Relaxed point defects in Ga3SiCN3 (Pm)

Each is one defect in a periodic cell, named by the atoms that it adds and removes. Nearby atoms may have rearranged, and its site needn't be the most stable one. Unless it was free, the lattice is the bulk crystal's, which may come from another functional.

One interstitial C atom (C9Ga24N24Si8, charge -1, atomic moments summing to 0.5 μB), loosely relaxed in r2SCAN:
65
Lattice="-5.1097 6.2905 -5.4564 -5.1097 -6.2905 -5.4564 -5.173 6.2905 5.4568" pbc="T T T"
N -8.499 -1.575 -8.214
Si -10.268 1.576 -8.212
N -8.499 1.569 -8.213
C -10.837 3.128 -7.359
Ga -7.638 -3.106 -7.288
Ga -7.636 3.1 -7.288
Ga -12.82 3.167 -7.28
Ga -7.781 -0.002 -7.197
Ga -10.234 3.105 -5.483
N -8.28 3.129 -5.451
N -8.377 -0.001 -5.377
Ga -5.125 -0.004 -5.354
N -13.413 6.289 -5.441
Ga -10.226 6.289 -5.422
N -8.273 6.289 -5.432
Ga -7.655 -1.561 -4.54
Ga -7.655 1.559 -4.54
Ga -12.823 4.714 -4.506
Ga -7.667 4.702 -4.537
N -5.71 -4.715 -4.441
N -10.864 1.551 -4.434
N -10.839 4.678 -4.432
N -5.71 4.711 -4.441
N -5.702 -1.598 -4.334
N -5.703 1.592 -4.337
N -8.467 -1.553 -2.75
Si -10.25 1.493 -2.757
Si -10.25 4.485 -2.759
N -8.481 4.675 -2.764
Si -5.158 4.711 -2.757
N -8.48 7.903 -2.766
Si -10.249 8.094 -2.762
Si -5.119 -1.587 -2.678
N -3.343 -1.581 -2.716
N -8.467 1.55 -2.749
Si -5.12 1.582 -2.68
N -3.344 1.576 -2.717
C -5.767 6.288 -1.95
C -5.696 -0.002 -1.871
C -10.842 2.962 -1.939
C -5.726 3.158 -1.904
C -10.841 9.617 -1.941
Ga -7.684 -0.002 -1.829
Ga -2.559 -0.002 -1.829
Ga -7.709 3.12 -1.824
Ga -7.778 6.289 -1.849
C -11.065 7.011 -1.652
C -11.065 5.57 -1.649
Ga -10.264 -0.002 -0.023
N -8.325 3.146 0.019
Ga -10.287 3.169 -0.037
Ga -5.125 3.183 -0.028
N -3.17 3.159 0.006
N -8.348 6.289 0.017
Ga -5.192 6.289 -0.037
Ga -10.287 9.408 -0.039
N -8.324 9.431 0.019
Ga -2.557 1.584 0.919
Ga -7.713 1.572 0.952
N -5.73 1.61 1.021
Ga -7.727 4.712 0.953
N -5.754 4.737 1.022
Ga -7.727 7.865 0.953
Si -5.14 4.795 2.698
C -5.744 6.289 3.534

One interstitial Ga atom (C8Ga25N24Si8, charge +3), loosely relaxed in r2SCAN:
65
Lattice="-5.1097 6.2905 -5.4564 -5.1097 -6.2905 -5.4564 -5.173 6.2905 5.4568" pbc="T T T"
N -8.495 1.498 -8.25
N -8.488 -1.573 -8.222
Si -10.279 1.561 -8.203
Ga -7.855 3.025 -7.407
C -10.809 3.142 -7.381
Ga -7.706 -0.025 -7.291
Ga -12.799 3.146 -7.316
Ga -6.55 4.713 -6.289
Ga -10.243 0.005 -5.505
N -8.301 0.009 -5.455
Ga -10.264 3.153 -5.466
N -8.242 3.2 -5.457
N -8.247 6.243 -5.457
Ga -7.669 -1.572 -4.559
Ga -7.691 1.566 -4.526
Ga -12.802 4.717 -4.514
N -5.728 4.719 -4.48
N -5.729 -4.689 -4.426
N -5.713 -1.572 -4.431
N -5.729 1.544 -4.427
N -10.831 1.562 -4.42
N -10.828 4.72 -4.409
Ga -7.867 4.723 -4.298
N -8.456 -1.572 -2.77
Si -5.152 -1.572 -2.753
N -3.351 -1.571 -2.757
N -3.385 1.648 -2.793
Si -10.285 1.598 -2.738
N -8.512 1.565 -2.738
Si -5.168 1.585 -2.747
Si -10.33 4.718 -2.695
Si -5.155 4.718 -2.735
Si -10.285 7.84 -2.738
N -8.513 7.872 -2.738
N -8.554 4.718 -2.601
Ga -7.69 -0.001 -1.86
C -5.7 0.004 -1.925
Ga -2.742 0.123 -1.947
C -10.898 3.135 -1.911
C -5.756 3.148 -1.948
C -10.898 6.301 -1.912
C -5.756 6.288 -1.947
C -10.887 9.488 -1.907
Ga -7.733 3.118 -1.788
Ga -2.596 3.171 -1.834
Ga -7.733 6.32 -1.789
N -8.259 0 -0.006
Ga -5.155 -0.005 -0.011
N -8.331 3.135 0.041
Ga -5.134 3.142 -0.049
N -3.192 3.139 0.002
Ga -10.284 3.167 -0.011
Ga -10.283 6.269 -0.012
N -8.33 6.305 0.038
N -8.259 9.435 -0.005
Ga -10.137 0.149 0.051
Ga -10.136 9.286 0.051
Ga -7.675 1.574 0.915
Ga -2.583 1.583 0.93
Ga -7.705 4.721 0.907
Ga -7.673 7.863 0.917
N -5.723 1.586 1.037
N -5.734 4.719 0.987
Si -5.082 4.718 2.598
C -5.778 6.238 3.55

One interstitial Ga atom (C8Ga25N24Si8, charge +1), loosely relaxed in r2SCAN:
65
Lattice="-5.1097 6.2905 -5.4564 -5.1097 -6.2905 -5.4564 -5.173 6.2905 5.4568" pbc="T T T"
N -8.506 1.547 -8.209
Si -10.285 1.571 -8.188
N -8.398 -1.574 -8.072
C -10.872 3.147 -7.415
Ga -7.836 3.103 -7.264
Ga -7.696 0.018 -7.245
Ga -6.377 4.725 -5.914
Ga -5.137 -3.118 -5.465
Ga -5.136 -0.025 -5.465
N -8.556 2.997 -5.46
Ga -10.465 3.081 -5.469
N -8.314 -0.006 -5.414
Ga -8.215 4.716 -4.607
Ga -7.702 -1.573 -4.522
Ga -7.744 1.576 -4.509
Ga -12.938 4.72 -4.47
N -5.06 4.722 -4.474
N -5.747 -4.702 -4.421
N -5.742 -1.572 -4.427
N -10.9 1.495 -4.369
N -5.749 1.559 -4.421
N -10.907 4.717 -4.408
N -3.398 1.6 -2.752
N -8.517 -1.574 -2.733
Si -5.173 -1.571 -2.745
N -3.389 -1.572 -2.744
Si -10.303 1.574 -2.71
N -8.53 1.573 -2.72
Si -5.177 1.577 -2.733
Si -10.358 4.718 -2.711
N -8.571 4.718 -2.73
Si -5.063 4.719 -2.721
Si -10.301 7.862 -2.71
N -8.528 7.864 -2.719
C -5.763 0 -1.96
Ga -7.719 0.01 -1.881
C -10.899 3.127 -1.905
C -5.754 3.159 -1.941
C -10.898 6.309 -1.904
C -5.752 6.278 -1.94
Ga -7.718 9.427 -1.879
C -10.897 9.465 -1.855
Ga -2.73 0.045 -1.809
Ga -2.586 3.128 -1.786
Ga -7.747 3.16 -1.842
Ga -7.745 6.275 -1.843
N -8.153 0.075 -0.001
Ga -5.355 0.064 -0.012
N -3.445 0.148 -0.002
Ga -10.031 0.201 0.049
N -8.359 3.166 0.009
Ga -5.148 3.155 -0.024
N -3.205 3.151 0.043
N -8.358 6.27 0.008
Ga -5.148 6.283 -0.024
Ga -10.036 9.239 0.048
N -8.157 9.363 0.001
Ga -2.633 1.569 0.948
Ga -7.745 4.718 0.941
Ga -7.702 1.658 0.972
N -5.77 4.719 1.031
Ga -7.706 7.78 0.972
N -5.785 1.652 1.088
Si -5.157 4.718 2.671
C -5.786 6.261 3.602

One interstitial Ga atom (C8Ga25N24Si8, charge +2, atomic moments summing to 0.8 μB), loosely relaxed in r2SCAN:
65
Lattice="-5.1097 6.2905 -5.4564 -5.1097 -6.2905 -5.4564 -5.173 6.2905 5.4568" pbc="T T T"
N -8.487 -1.572 -8.179
N -8.511 1.531 -8.21
Si -10.293 1.571 -8.176
C -10.851 3.146 -7.367
Ga -7.716 -0.008 -7.272
Ga -7.867 3.075 -7.313
Ga -6.434 4.72 -6.299
Ga -5.129 -3.12 -5.459
Ga -5.128 -0.025 -5.459
N -8.319 -0.002 -5.436
Ga -10.325 3.13 -5.445
N -8.371 3.1 -5.401
N -13.381 6.303 -5.425
N -8.37 6.337 -5.402
Ga -7.688 -1.572 -4.546
Ga -7.723 1.549 -4.495
Ga -12.833 4.719 -4.482
N -5.75 -4.679 -4.403
N -5.742 -1.573 -4.423
N -10.873 1.544 -4.394
N -5.749 1.535 -4.405
N -10.869 4.718 -4.396
Ga -7.901 4.718 -4.421
N -5.683 4.719 -4.43
N -8.471 -1.572 -2.752
N -3.405 -1.572 -2.766
N -3.402 1.616 -2.755
Si -5.184 -1.572 -2.741
Si -10.291 1.595 -2.724
N -8.519 1.568 -2.71
Si -5.184 1.576 -2.721
Si -10.331 4.718 -2.698
N -8.551 4.718 -2.661
Si -5.153 4.718 -2.709
Si -10.291 7.842 -2.724
N -8.521 7.869 -2.711
C -5.74 0.001 -1.91
Ga -2.759 0.072 -1.858
C -10.906 3.138 -1.903
C -5.765 3.146 -1.927
C -10.905 6.298 -1.903
C -5.764 6.29 -1.925
C -10.871 9.455 -1.913
Ga -7.72 0.005 -1.831
Ga -7.745 3.138 -1.8
Ga -2.607 3.155 -1.815
Ga -7.745 6.3 -1.801
Ga -7.721 9.432 -1.831
Ga -5.215 0.015 0.013
N -8.351 3.143 0.036
Ga -5.155 3.138 -0.032
N -3.211 3.149 0.021
N -8.35 6.295 0.034
Ga -5.153 6.298 -0.03
N -8.272 9.425 0.032
Ga -10.149 0.162 0.083
Ga -10.151 9.277 0.082
Ga -7.741 4.719 0.932
Ga -7.705 1.601 0.957
Ga -2.613 1.597 0.961
N -5.76 4.718 0.998
Ga -7.705 7.836 0.956
N -5.762 1.602 1.062
Si -5.092 4.719 2.599
C -5.76 6.273 3.544

One interstitial Si atom (C8Ga24N24Si9, charge +4), loosely relaxed in r2SCAN:
65
Lattice="-5.1097 6.2905 -5.4564 -5.1097 -6.2905 -5.4564 -5.173 6.2905 5.4568" pbc="T T T"
N -8.456 -1.565 -8.185
Si -10.286 1.576 -8.13
N -8.504 1.555 -8.096
Ga -7.621 -3.137 -7.341
C -10.86 3.149 -7.333
Ga -7.709 -0.022 -7.227
Ga -7.833 3.15 -7.179
Ga -10.262 0.036 -5.476
Ga -5.187 0.08 -5.488
N -13.488 6.208 -5.461
Ga -5.159 6.268 -5.472
Ga -5.302 -3.151 -5.432
N -8.306 0.003 -5.382
Ga -10.271 3.154 -5.423
N -8.316 3.158 -5.365
Ga -5.153 3.166 -5.431
N -8.313 6.313 -5.389
Ga -7.651 -1.532 -4.467
Ga -7.718 1.588 -4.455
Ga -12.831 4.683 -4.504
Ga -7.716 4.732 -4.459
N -5.676 -4.726 -4.391
N -5.631 -1.542 -4.39
N -10.86 1.572 -4.394
N -5.751 1.599 -4.436
N -10.861 4.741 -4.395
N -5.748 4.729 -4.442
Si -5.125 1.576 -2.764
Si -5.129 4.744 -2.77
N -8.447 -1.556 -2.696
Si -10.255 1.589 -2.711
N -8.48 1.607 -2.655
N -3.344 1.581 -2.728
Si -10.258 4.726 -2.71
N -8.483 4.71 -2.658
Si -10.213 7.786 -2.685
N -8.479 7.872 -2.709
Si -5.192 -1.556 -2.643
N -3.407 -1.536 -2.614
C -10.973 9.458 -2.134
C -5.702 3.16 -1.99
C -5.742 0.041 -1.906
C -10.815 3.156 -1.902
C -10.896 6.285 -1.914
C -5.739 6.28 -1.91
Ga -7.705 0.032 -1.806
Ga -2.581 0.039 -1.777
Ga -7.661 3.16 -1.771
Ga -7.707 6.288 -1.815
Ga -7.722 9.44 -1.789
Ga -4.822 3.197 -0.302
Ga -5.146 -0.015 -0.024
N -3.004 3.159 0.02
N -8.394 6.401 -0.016
N -8.392 9.44 0.012
N -7.936 3.164 0.325
Ga -7.978 1.342 1.031
Ga -2.556 1.556 0.986
Ga -8.224 4.927 1.008
Ga -7.718 7.904 0.957
N -5.758 1.65 1.074
N -5.654 4.662 1.055
Si -6.468 3.203 1.457
Si -5.069 4.83 2.77
C -5.767 6.321 3.548

One interstitial Si atom (C8Ga24N24Si9, charge +3, atomic moments summing to 0.7 μB), loosely relaxed in r2SCAN:
65
Lattice="-5.1097 6.2905 -5.4564 -5.1097 -6.2905 -5.4564 -5.173 6.2905 5.4568" pbc="T T T"
N -8.47 -1.561 -8.185
Si -10.291 1.577 -8.148
N -8.507 1.559 -8.132
Ga -7.651 -3.132 -7.333
Ga -7.706 -0.009 -7.26
C -10.84 3.156 -7.335
Ga -12.806 3.154 -7.229
Ga -7.862 3.157 -7.197
Ga -5.201 -3.141 -5.478
Ga -10.246 0.04 -5.476
N -8.305 -0.003 -5.412
Ga -5.145 0.018 -5.444
Ga -10.276 3.155 -5.421
N -8.314 3.158 -5.373
Ga -5.115 3.16 -5.402
N -13.461 6.273 -5.432
N -8.308 6.32 -5.408
Ga -5.138 6.302 -5.441
Ga -7.663 -1.546 -4.489
Ga -7.702 1.571 -4.489
Ga -12.834 4.722 -4.497
Ga -7.701 4.743 -4.488
N -5.709 -4.711 -4.392
N -5.701 -1.558 -4.392
N -10.867 1.56 -4.404
N -5.733 1.584 -4.432
N -5.733 4.735 -4.433
N -10.866 4.756 -4.406
Si -5.136 1.579 -2.754
Si -5.138 4.74 -2.755
Si -5.189 -1.551 -2.684
N -8.423 -1.545 -2.684
N -3.408 -1.528 -2.659
Si -10.272 1.601 -2.724
N -8.499 1.577 -2.722
N -3.359 1.586 -2.727
Si -10.273 4.719 -2.724
N -8.5 4.734 -2.72
N -8.441 7.859 -2.69
Si -10.155 7.748 -2.62
C -5.749 3.159 -1.978
C -5.739 0.043 -1.9
C -10.868 3.16 -1.937
C -10.882 6.27 -1.886
C -5.738 6.278 -1.902
C -10.853 9.454 -1.948
Ga -2.592 0.038 -1.8
Ga -7.698 0.057 -1.793
Ga -7.739 3.155 -1.845
Ga -7.702 6.257 -1.795
Ga -4.916 3.166 -0.255
Ga -5.135 -0.018 -0.022
N -8.4 3.144 -0.026
N -3.076 3.156 0.016
N -8.354 6.322 0.027
N -8.352 9.443 0.037
Ga -7.967 1.543 0.945
Ga -8.03 4.75 0.95
Ga -2.555 1.571 0.971
Ga -7.724 7.874 0.961
N -5.72 1.689 1.114
N -5.654 4.644 1.11
Si -6.338 3.19 1.781
Si -5.023 4.871 2.839
C -5.768 6.34 3.572

N in place of one Ga atom (C8Ga23N25Si8, charge +2), loosely relaxed in r2SCAN:
64
Lattice="-5.1097 6.2905 -5.4564 -5.1097 -6.2905 -5.4564 -5.173 6.2905 5.4568" pbc="T T T"
Si -10.242 1.621 -8.205
N -8.521 1.678 -8.237
N -8.239 -1.337 -7.908
C -10.884 3.168 -7.371
Ga -7.737 3.139 -7.3
N -7.521 -0.392 -7.059
N -8.106 -0.13 -5.804
Ga -10.258 3.134 -5.488
Ga -5.144 -0.004 -5.409
N -8.299 3.141 -5.435
Ga -5.104 3.176 -5.438
N -13.452 6.298 -5.434
N -8.295 6.269 -5.426
Ga -7.639 1.57 -4.605
Ga -7.647 -1.683 -4.497
N -10.821 1.531 -4.458
Ga -7.689 4.712 -4.491
Ga -12.793 4.793 -4.479
N -5.754 -4.717 -4.422
N -5.716 -1.594 -4.42
N -5.706 1.584 -4.424
N -10.854 4.707 -4.433
N -5.662 4.739 -4.366
N -8.507 -1.557 -2.769
Si -10.26 1.526 -2.77
N -8.473 1.534 -2.824
Si -10.34 4.629 -2.766
Si -5.146 -1.557 -2.717
N -3.368 -1.544 -2.741
Si -5.134 1.592 -2.73
N -3.349 1.604 -2.735
N -8.569 4.742 -2.714
Si -5.16 4.799 -2.662
N -8.604 7.832 -2.67
Si -10.371 7.928 -2.737
C -5.729 0.025 -1.915
C -10.863 3.08 -1.915
Ga -7.731 3.142 -1.856
C -5.698 3.179 -1.918
C -5.768 6.344 -1.928
C -10.907 9.456 -1.886
Ga -7.716 0 -1.823
Ga -2.583 -0.005 -1.823
C -11.277 6.11 -1.802
Ga -7.755 6.291 -1.808
Ga -7.757 9.451 -1.782
Ga -2.538 3.057 -1.742
Ga -5.152 6.268 -0.083
Ga -5.137 -0.006 -0.013
Ga -0.013 0.015 -0.005
Ga -10.265 3.114 -0.004
N -8.314 3.141 -0.015
Ga -5.168 3.127 0.004
N -8.379 6.301 0.016
N -3.214 3.091 0.054
N -8.326 9.486 0.102
Ga -7.742 4.716 0.934
Ga -7.713 7.863 0.942
Ga -2.605 1.525 0.994
Ga -7.769 1.571 0.979
N -5.736 4.726 1.014
N -5.787 1.542 1.061
Si -5.183 4.727 2.709
C -5.763 6.28 3.54

N in place of one Ga atom (C8Ga23N25Si8, charge -2), loosely relaxed in r2SCAN:
64
Lattice="-5.1097 6.2905 -5.4564 -5.1097 -6.2905 -5.4564 -5.173 6.2905 5.4568" pbc="T T T"
N -8.49 -1.574 -8.192
N -8.496 1.559 -8.198
Si -10.304 1.596 -8.142
Ga -7.718 -0.01 -7.285
Ga -7.701 3.137 -7.279
C -10.812 3.175 -7.26
Ga -10.247 6.279 -5.453
N -8.286 -0.02 -5.425
Ga -5.102 -0.033 -5.438
Ga -10.259 3.183 -5.391
N -8.294 3.154 -5.427
Ga -5.132 3.167 -5.435
N -8.303 6.285 -5.394
Ga -13.009 4.773 -4.578
Ga -7.631 -1.618 -4.533
Ga -7.65 1.578 -4.547
Ga -7.615 4.726 -4.494
N -5.678 -1.584 -4.406
N -5.685 1.543 -4.405
N -10.839 1.573 -4.393
N -10.948 4.765 -4.394
N -5.744 4.592 -4.34
N -5.902 -4.461 -4.181
N -8.448 -1.623 -2.756
N -8.437 1.592 -2.792
Si -5.119 -1.589 -2.716
N -3.325 -1.562 -2.706
N -3.316 1.531 -2.701
Si -10.205 1.562 -2.697
Si -5.112 1.558 -2.715
Si -10.321 4.716 -2.713
N -8.529 4.713 -2.727
Si -5.174 4.705 -2.736
Si -10.315 7.839 -2.703
N -8.544 7.848 -2.701
Ga -7.665 -0.003 -1.939
C -5.697 -0.009 -1.912
C -10.879 3.132 -1.922
C -5.719 3.12 -1.868
C -10.897 6.277 -1.881
C -5.744 6.278 -1.875
C -10.876 9.413 -1.901
Ga -7.714 3.142 -1.827
Ga -2.586 3.139 -1.829
Ga -7.737 6.282 -1.816
Ga -7.694 9.404 -1.81
Ga -2.448 -0.027 -1.724
N -9.896 0.55 -0.651
N -8.536 0.07 -0.234
Ga -10.287 2.925 -0.021
N -8.332 3.146 0.019
Ga -5.166 3.133 0.029
N -3.22 3.137 0.012
N -8.316 6.285 0.041
Ga -5.14 6.285 0.024
N -8.343 9.409 0.028
Ga -7.809 1.534 0.897
Ga -2.581 1.572 0.979
Ga -7.734 4.704 0.963
Ga -7.7 7.86 0.969
N -5.805 1.539 1.057
N -5.755 4.725 1.093
Si -5.115 4.682 2.758
C -5.523 6.279 3.629

N in place of one Ga atom (C8Ga23N25Si8, charge -4), loosely relaxed in r2SCAN:
64
Lattice="-5.1097 6.2905 -5.4564 -5.1097 -6.2905 -5.4564 -5.173 6.2905 5.4568" pbc="T T T"
N -8.462 -1.585 -8.156
Si -10.248 1.598 -8.096
N -8.453 1.557 -8.131
Ga -7.616 -3.168 -7.265
Ga -7.684 -0.02 -7.256
Ga -7.664 3.126 -7.255
C -10.824 3.171 -7.242
N -8.305 6.252 -5.454
N -8.278 -0.027 -5.391
Ga -5.1 -0.029 -5.434
N -8.266 3.137 -5.401
Ga -10.225 3.196 -5.381
Ga -5.109 3.208 -5.434
N -13.295 6.26 -5.435
Ga -7.648 -1.632 -4.502
Ga -7.673 1.56 -4.475
Ga -12.849 4.739 -4.504
Ga -7.598 4.735 -4.51
N -5.704 -1.587 -4.411
N -10.845 1.625 -4.373
N -5.699 1.555 -4.408
N -10.823 4.771 -4.39
N -5.734 4.61 -4.321
N -5.761 -4.52 -4.173
N -3.405 -1.665 -2.741
N -8.457 -1.637 -2.731
Si -5.161 -1.609 -2.726
N -8.512 1.57 -2.716
Si -5.135 1.565 -2.724
N -3.356 1.569 -2.714
N -8.46 4.748 -2.721
Si -5.141 4.707 -2.722
Si -10.245 4.815 -2.724
N -8.475 7.837 -2.728
Si -10.253 7.851 -2.716
Si -10.316 1.644 -2.632
Ga -2.581 -0.059 -1.851
C -5.725 -0.007 -1.94
C -5.725 3.117 -1.875
C -10.836 3.339 -1.948
C -10.856 6.332 -1.88
C -10.847 9.373 -1.894
Ga -7.762 -0.019 -1.786
Ga -7.726 3.137 -1.807
Ga -7.683 6.294 -1.801
C -5.699 6.282 -1.829
Ga -7.697 9.398 -1.792
N -10.927 0.967 -1.211
Ga -5.158 0.005 -0.019
Ga -10.288 2.942 -0.049
N -8.318 3.117 0.037
Ga -5.113 3.089 0.005
N -3.164 3.1 0.021
N -8.307 6.269 0.056
Ga -5.14 6.278 0.103
N -8.32 9.41 0.057
Ga -7.767 1.507 0.948
Ga -2.44 1.501 0.888
N -5.723 4.633 1.043
Ga -7.705 4.677 0.981
Ga -7.697 7.849 0.986
N -5.727 1.555 1.067
Si -5.134 4.64 2.753
C -5.866 6.111 3.313

N in place of one Ga atom (C8Ga23N25Si8, charge +3, atomic moments summing to 0.7 μB), loosely relaxed in r2SCAN:
64
Lattice="-5.1097 6.2905 -5.4564 -5.1097 -6.2905 -5.4564 -5.173 6.2905 5.4568" pbc="T T T"
N -8.572 1.784 -8.294
Si -10.325 1.626 -8.215
N -8.245 -1.325 -7.912
C -10.885 3.182 -7.37
Ga -7.706 3.182 -7.25
N -7.508 -0.454 -7.026
N -8.114 -0.133 -5.808
Ga -10.257 3.13 -5.481
Ga -5.142 -0.001 -5.404
N -8.299 3.133 -5.421
Ga -5.096 3.173 -5.425
N -13.455 6.293 -5.425
N -8.293 6.261 -5.426
Ga -7.632 1.567 -4.583
Ga -7.65 -1.686 -4.484
N -10.82 1.529 -4.458
Ga -7.683 4.711 -4.48
Ga -12.784 4.784 -4.482
N -5.763 -4.714 -4.433
N -5.72 -1.594 -4.421
N -5.704 1.582 -4.423
N -10.849 4.705 -4.437
N -5.657 4.738 -4.364
N -8.507 -1.56 -2.761
Si -10.26 1.523 -2.771
N -8.475 1.533 -2.814
Si -10.335 4.624 -2.774
N -3.369 -1.567 -2.747
Si -5.152 -1.549 -2.722
Si -5.133 1.59 -2.73
N -3.35 1.589 -2.737
N -8.567 4.741 -2.708
Si -5.15 4.791 -2.663
N -8.592 7.836 -2.675
Si -10.345 7.957 -2.75
C -5.73 0.029 -1.913
C -10.865 3.081 -1.919
Ga -7.728 3.14 -1.857
C -5.699 3.178 -1.915
C -5.753 6.34 -1.923
C -10.899 9.459 -1.877
Ga -7.716 -0.002 -1.822
Ga -2.582 -0.008 -1.82
C -11.294 6.079 -1.788
Ga -7.757 6.29 -1.809
Ga -7.765 9.454 -1.776
Ga -2.536 3.037 -1.747
Ga -5.154 6.266 -0.072
Ga -5.13 -0.016 -0.018
Ga -0.017 0.007 -0.009
Ga -10.275 3.123 -0.015
N -8.322 3.144 -0.008
Ga -5.162 3.136 -0.001
N -3.212 3.097 0.047
N -8.378 6.301 0.01
N -8.321 9.483 0.104
Ga -7.741 1.57 0.921
Ga -7.735 4.724 0.927
Ga -7.709 7.859 0.941
Ga -2.615 1.525 0.98
N -5.736 4.725 1.015
N -5.78 1.539 1.063
Si -5.179 4.733 2.706
C -5.767 6.278 3.541

N in place of one Ga atom (C8Ga23N25Si8, charge +1, atomic moments summing to 0.8 μB), loosely relaxed in r2SCAN:
64
Lattice="-5.1097 6.2905 -5.4564 -5.1097 -6.2905 -5.4564 -5.173 6.2905 5.4568" pbc="T T T"
N -8.53 1.715 -8.26
Si -10.24 1.625 -8.206
N -8.256 -1.362 -7.918
C -10.891 3.167 -7.365
Ga -7.732 3.144 -7.301
N -7.538 -0.359 -7.077
N -8.108 -0.135 -5.765
Ga -10.234 -0.018 -5.54
Ga -10.262 3.14 -5.479
Ga -5.144 -0.024 -5.428
N -8.301 3.144 -5.435
Ga -5.108 3.168 -5.443
N -13.452 6.298 -5.436
N -8.299 6.266 -5.423
Ga -7.645 1.555 -4.62
Ga -7.651 -1.666 -4.512
N -10.82 1.533 -4.455
Ga -7.687 4.709 -4.486
Ga -12.801 4.792 -4.464
N -5.764 -4.72 -4.42
N -5.71 -1.6 -4.411
N -5.705 1.574 -4.425
N -10.856 4.71 -4.416
N -5.661 4.737 -4.366
N -8.507 -1.564 -2.769
Si -10.261 1.527 -2.762
N -8.472 1.532 -2.827
Si -5.147 -1.562 -2.717
N -3.367 -1.538 -2.74
Si -5.131 1.59 -2.731
N -3.346 1.602 -2.733
Si -10.341 4.644 -2.733
N -8.562 4.742 -2.713
Si -5.129 4.804 -2.663
N -8.622 7.822 -2.664
Si -10.423 7.869 -2.71
C -5.73 0.022 -1.913
C -10.858 3.078 -1.918
Ga -7.721 3.144 -1.866
C -5.69 3.18 -1.922
C -5.76 6.345 -1.928
C -10.904 9.452 -1.892
Ga -7.719 -0.005 -1.827
Ga -2.582 0 -1.82
Ga -2.543 3.084 -1.751
C -11.219 6.158 -1.828
Ga -7.747 6.291 -1.808
Ga -7.771 9.44 -1.788
Ga -5.144 -0.004 -0.004
Ga -0.015 0.012 -0.005
Ga -10.269 3.112 -0.004
N -8.314 3.145 -0.027
Ga -5.165 3.123 0.008
N -8.371 6.297 0.018
N -3.211 3.088 0.055
N -8.327 9.484 0.105
Ga -7.737 4.714 0.933
Ga -7.711 7.859 0.943
Ga -2.622 1.528 1.003
Ga -7.766 1.578 0.972
N -5.732 4.729 1.013
N -5.789 1.551 1.051
Si -5.184 4.716 2.713
C -5.761 6.277 3.537

N in place of one Ga atom (C8Ga23N25Si8, charge -1, atomic moments summing to 0.7 μB), loosely relaxed in r2SCAN:
64
Lattice="-5.1097 6.2905 -5.4564 -5.1097 -6.2905 -5.4564 -5.173 6.2905 5.4568" pbc="T T T"
N -8.491 -1.568 -8.198
Si -10.292 1.58 -8.163
N -8.489 1.561 -8.193
Ga -7.714 -0.007 -7.283
Ga -7.702 3.135 -7.271
C -10.816 3.164 -7.294
Ga -5.123 -3.267 -5.449
N -8.287 -0.016 -5.424
Ga -5.102 -0.025 -5.44
Ga -10.263 3.174 -5.413
N -8.304 3.155 -5.425
Ga -5.138 3.161 -5.428
Ga -10.249 6.283 -5.443
N -8.304 6.286 -5.392
Ga -12.991 4.733 -4.564
Ga -7.643 -1.608 -4.532
Ga -7.658 1.582 -4.543
Ga -7.622 4.722 -4.491
N -5.682 -1.582 -4.397
N -5.693 1.54 -4.396
N -10.852 1.56 -4.392
N -10.951 4.754 -4.402
N -5.825 -4.568 -4.265
N -5.746 4.6 -4.349
N -8.449 -1.618 -2.75
N -8.456 1.592 -2.78
Si -5.113 -1.583 -2.708
N -3.312 -1.547 -2.694
N -3.32 1.538 -2.7
Si -10.227 1.603 -2.725
Si -5.119 1.563 -2.708
Si -10.32 4.721 -2.715
N -8.533 4.714 -2.728
Si -5.179 4.707 -2.739
Si -10.312 7.839 -2.706
N -8.537 7.852 -2.712
Ga -7.665 -0.008 -1.948
C -5.705 -0.008 -1.898
C -10.881 3.141 -1.91
C -5.719 3.125 -1.865
C -10.894 6.279 -1.883
C -5.746 6.28 -1.881
C -10.879 9.409 -1.893
Ga -2.591 3.147 -1.826
Ga -7.715 3.152 -1.824
Ga -7.739 6.282 -1.819
Ga -7.698 9.399 -1.814
Ga -2.48 0.003 -1.719
N -9.845 0.528 -0.686
N -8.563 0.047 -0.205
Ga -5.159 3.131 0.032
N -3.208 3.135 0.021
N -8.333 3.153 0.024
N -8.319 6.281 0.04
Ga -5.138 6.279 0.013
N -8.345 9.4 0.02
Ga -7.811 1.552 0.913
Ga -2.556 1.567 0.977
Ga -7.723 4.71 0.967
Ga -7.714 7.852 0.965
N -5.809 1.54 1.058
N -5.746 4.731 1.105
Si -5.109 4.655 2.765
C -5.522 6.273 3.662
